Relaxed structures from a DFT study of the aqueous half-reaction [CrO3F2]²⁻ + H2O + 3 H⁺ + 3 e⁻ ⇌ [CrF2(OH)3(H2O)]²⁻

They can include metastable forms and fragments. Learned potentials proposed many of the starting structures.

A dissolved species (1 Cr, 2 F and 3 O atoms, charge -2, singlet), relaxed in B3LYP-D4 in a continuum of water:
6
pbc="F F F"
Cr -0.001 0 0.001
F 1.122 0.677 -1.462
F -1.121 -0.677 1.462
O -0.848 -0.878 -1.058
O 1.306 -0.632 0.71
O -0.458 1.51 0.348

A dissolved species with 12 outer waters (1 Cr, 2 F, 24 H and 15 O atoms, charge -2, singlet), relaxed in B3LYP-D4 in a continuum of water:
42
pbc="F F F"
Cr 0.98 0.606 1.023
F 1.627 1.037 -0.824
F 0.298 0.157 2.804
O 0.816 -0.926 0.558
O 2.388 1.093 1.629
O -0.207 1.678 0.818
O -1.029 2.505 -4.105
H -0.747 2.281 -5.005
H -0.756 1.728 -3.559
O 3.109 -3.161 2.065
H 3.807 -3.688 2.48
H 3.577 -2.371 1.698
O 3.442 -0.765 -1.587
H 4.029 -0.343 -2.232
H 2.769 -0.077 -1.364
O -0.266 0.347 -2.586
H 0.388 0.601 -1.892
H -1.028 -0.074 -2.122
O 1.262 1.567 4.874
H 0.89 1.052 4.122
H 0.608 1.472 5.582
O -1.563 -2.399 0.618
H -0.659 -2.029 0.538
H -1.927 -1.895 1.385
O 4.342 -0.914 1.035
H 4.131 -0.922 0.071
H 3.763 -0.203 1.377
O -4.688 3.215 0.122
H -4.052 2.473 0.269
H -5.245 3.22 0.914
O -2.48 -0.814 -1.379
H -2.212 -1.498 -0.708
H -3.131 -1.239 -1.957
O -2.911 1.151 0.509
H -2.901 0.49 -0.222
H -1.973 1.437 0.572
O -2.312 -0.625 2.64
H -2.652 0.017 1.979
H -1.382 -0.341 2.78
O 0.999 -1.429 -4.269
H 0.369 -1.607 -4.983
H 0.525 -0.806 -3.668

A dissolved species with 12 outer waters (1 Cr, 2 F, 24 H and 15 O atoms, charge -2, singlet), relaxed in B3LYP-D4 in a continuum of water:
42
pbc="F F F"
Cr 0.255 1.005 1.066
F 1.24 1.295 -0.67
F -0.665 0.709 2.716
O -0.378 -0.349 0.424
O 1.687 0.98 1.794
O -0.474 2.416 0.826
O -3.158 -0.622 0.953
H -2.189 -0.633 0.809
H -3.516 -1.15 0.223
O 2.847 -3.381 1.208
H 2.195 -3.094 0.514
H 2.478 -4.195 1.581
O 2.273 -0.595 -2.252
H 1.646 -0.516 -3.004
H 1.97 0.112 -1.634
O 5.366 -0.745 3.809
H 5.352 -0.775 4.777
H 4.435 -0.947 3.539
O -3.272 2.089 0.345
H -3.324 1.13 0.572
H -2.316 2.287 0.418
O -3.355 1.56 -2.359
H -3.396 1.828 -1.407
H -4.264 1.315 -2.588
O -1.667 -0.624 -2.164
H -2.289 0.14 -2.232
H -1.214 -0.501 -1.307
O 0.193 -0.144 -4.059
H -0.024 -0.578 -4.897
H -0.529 -0.392 -3.421
O 2.8 -1.312 3.032
H 2.408 -0.552 2.556
H 2.8 -2.056 2.381
O 1.085 -2.492 -0.648
H 1.573 -1.912 -1.283
H 0.518 -1.85 -0.171
O 0.215 2.47 -2.864
H 0.18 1.694 -3.455
H 0.55 2.093 -2.019
O -2.815 2.237 3.32
H -3.198 2.367 2.435
H -2.022 1.685 3.138

A dissolved species (1 Cr, 2 F, 5 H and 4 O atoms, charge -2, quartet), relaxed in B3LYP-D4 in a continuum of water:
12
pbc="F F F"
Cr 0.159 0.385 0.032
F -0.472 1.914 -1.004
F -0.36 1.273 1.708
O 0.66 -1.207 1.072
O 0.376 -0.663 -1.619
O 1.959 1.13 0.027
O -1.939 -0.257 0.102
H 1.039 -1.875 0.483
H 0.282 -0.065 -2.374
H 2.566 0.498 0.438
H -2.016 -1.222 0.182
H -2.253 0.09 0.955

A dissolved species (1 Cr, 2 F, 3 H and 3 O atoms, charge -2, quartet), relaxed in B3LYP-D4 in a continuum of water:
9
pbc="F F F"
Cr -0.303 -0.066 0.211
F 0.727 -1.027 -1.099
F -1.501 0.644 1.532
O 0.597 -1.067 1.639
O -1.703 0.231 -1.131
O 0.75 1.519 0.099
H 1.481 1.379 -0.521
H -1.387 -0.043 -2.004
H 1.34 -1.57 1.275

A dissolved species (1 Cr, 2 F, 5 H and 4 O atoms, charge -2, quartet), relaxed in B3LYP-D4 in a continuum of water:
12
pbc="F F F"
Cr -0.015 0.21 -0.369
F 1.875 0.477 -0.782
F -0.389 2.101 -0.712
O 0.385 -1.609 0.281
O -1.896 -0.024 0.159
O -0.371 -0.326 -2.21
O 0.445 0.885 1.669
H 1.273 -1.858 -0.01
H -2.067 -0.953 0.369
H 0.472 -0.311 -2.687
H -0.325 1.312 2.079
H 0.612 0.096 2.212

A dissolved species (1 Cr, 2 F, 5 H and 4 O atoms, charge -2, quartet), relaxed in B3LYP-D4 in a continuum of water:
12
pbc="F F F"
Cr -0.159 0.012 0.341
F 0.622 -0.833 1.902
F -0.751 0.82 -1.323
O -1.867 0.336 1.226
O -0.689 -1.778 -0.327
O 0.573 1.754 0.948
O 1.773 -0.319 -0.643
H -2.441 -0.427 1.069
H -1.17 -1.671 -1.16
H 0.263 2.45 0.352
H 1.678 -0.859 -1.443
H 2.169 0.516 -0.943

A dissolved species (1 Cr, 2 F, 5 H and 4 O atoms, charge -2, quartet), relaxed in B3LYP-D4 in a continuum of water:
12
pbc="F F F"
Cr 0.161 0.45 0.087
F -0.478 1.918 -1.03
F -0.215 1.472 1.714
O 0.683 -1.073 1.218
O 0.249 -0.729 -1.495
O 1.979 1.129 -0.079
O -1.937 -0.182 0.236
H 0.94 -1.82 0.66
H 0.224 -0.186 -2.296
H 2.587 0.517 0.359
H -2.076 -0.857 -0.449
H -2.118 -0.637 1.075

A dissolved species (1 Cr, 2 F, 5 H and 4 O atoms, charge -2, quartet), relaxed in B3LYP-D4 in a continuum of water:
12
pbc="F F F"
Cr 0.057 0.052 -0.501
F 0.362 -1.766 -1.162
F 1.389 0.774 -1.732
O -1.184 -0.667 0.846
O -0.034 1.816 0.381
O -1.352 0.412 -1.8
O 1.737 -0.359 0.854
H -2.204 0.157 -1.419
H -1.362 -1.593 0.63
H 1.83 0.426 1.419
H -0.762 1.829 1.017
H 1.522 -1.081 1.467

A dissolved species (1 Cr, 2 F, 5 H and 4 O atoms, charge -2, quartet), relaxed in B3LYP-D4 in a continuum of water:
12
pbc="F F F"
Cr -0.068 0.409 -0.01
F 1.464 -0.729 0.308
F -1.649 1.472 -0.337
O -1.312 -1.375 -0.247
O 1.023 2.013 0.185
O -0.561 0.304 1.917
O 0.21 0.257 -1.977
H -1.265 -1.977 0.514
H -1.029 -1.901 -1.013
H 1.928 1.74 0.396
H 0.169 -0.102 2.405
H 1.09 -0.11 -2.142

A dissolved species with 12 outer waters (1 Cr, 2 F, 29 H and 16 O atoms, charge -2, quartet), relaxed in B3LYP-D4 in a continuum of water:
48
pbc="F F F"
Cr 0.636 0.085 0.11
F 2.43 -0.005 -0.701
F 0.431 1.901 -0.599
O 0.863 -1.703 0.913
O -1.097 0.349 1.011
O -0.159 -0.732 -1.476
O 1.609 0.954 1.781
H 1.18 -2.321 0.232
H -1.441 -0.474 1.389
H -0.191 -0.106 -2.219
H 0.954 1.437 2.343
H 2.006 0.252 2.351
O 1.233 -2.973 -1.827
H 0.701 -2.126 -1.784
H 0.571 -3.673 -1.925
O -1.459 -2.676 1.644
H -0.527 -2.367 1.41
H -1.352 -3.52 2.105
O -2.836 1.97 -2.988
H -3.28 1.25 -3.462
H -2.934 1.735 -2.025
O 1.841 3.96 0.224
H 1.847 3.95 1.193
H 1.256 3.202 -0.031
O -3.17 1.318 -0.376
H -2.368 0.969 0.112
H -3.735 0.524 -0.511
O 4.385 -1.276 0.637
H 3.679 -0.825 0.119
H 3.968 -1.407 1.509
O 2.565 -1.376 2.842
H 2.289 -1.774 3.68
H 1.88 -1.648 2.148
O -0.07 1.746 -3.229
H -1.05 1.84 -3.224
H 0.178 1.902 -2.29
O 3.914 2.249 -0.762
H 3.376 1.425 -0.752
H 3.303 2.924 -0.402
O -0.593 2.128 2.859
H -0.924 1.44 2.198
H -0.877 1.811 3.729
O -2.226 -2.365 -1.022
H -1.496 -1.717 -1.242
H -2.041 -2.599 -0.084
O -4.574 -1.052 -0.874
H -3.725 -1.565 -0.976
H -4.969 -1.039 -1.759

A dissolved species with 12 outer waters (1 Cr, 2 F, 29 H and 16 O atoms, charge -2, quartet), relaxed in B3LYP-D4 in a continuum of water:
48
pbc="F F F"
Cr -0.14 0.436 0.162
F 1.779 0.802 -0.1
F -0.568 2.236 -0.462
O 0.294 -1.313 0.979
O -2.071 0.196 0.489
O -0.28 -0.324 -1.632
O 0.077 1.323 2.081
H 0.899 -1.852 0.434
H -2.3 -0.721 0.703
H 0.6 -0.527 -1.99
H -0.811 1.568 2.438
H 0.464 0.675 2.719
O 2.789 3.119 0.712
H 2.451 2.237 0.421
H 1.975 3.671 0.752
O -2.577 1.773 2.521
H -2.968 1.269 3.25
H -2.515 1.126 1.75
O 2.797 -0.778 -1.992
H 2.601 -1.642 -1.568
H 2.523 -0.128 -1.305
O 0.172 -4.329 -2.224
H -0.125 -5.196 -1.91
H -0.591 -3.71 -2.045
O -1.861 -2.773 1.139
H -1.683 -3.628 1.556
H -0.984 -2.267 1.144
O -3.842 1.142 -1.233
H -3.182 0.759 -0.577
H -4.55 0.484 -1.289
O -1.761 -2.537 -1.662
H -1.906 -2.71 -0.706
H -1.209 -1.698 -1.666
O 4.521 4.085 -1.169
H 5.33 4.303 -0.683
H 3.899 3.74 -0.479
O 1.19 -0.813 3.365
H 0.614 -1.25 4.009
H 0.877 -1.138 2.458
O 0.304 4.407 0.664
H -0.079 3.581 0.258
H -0.076 4.446 1.554
O -1.986 0.861 -3.348
H -2.722 1.01 -2.716
H -1.295 0.439 -2.769
O 1.973 -3.06 -0.625
H 2.591 -3.687 -0.222
H 1.36 -3.605 -1.184
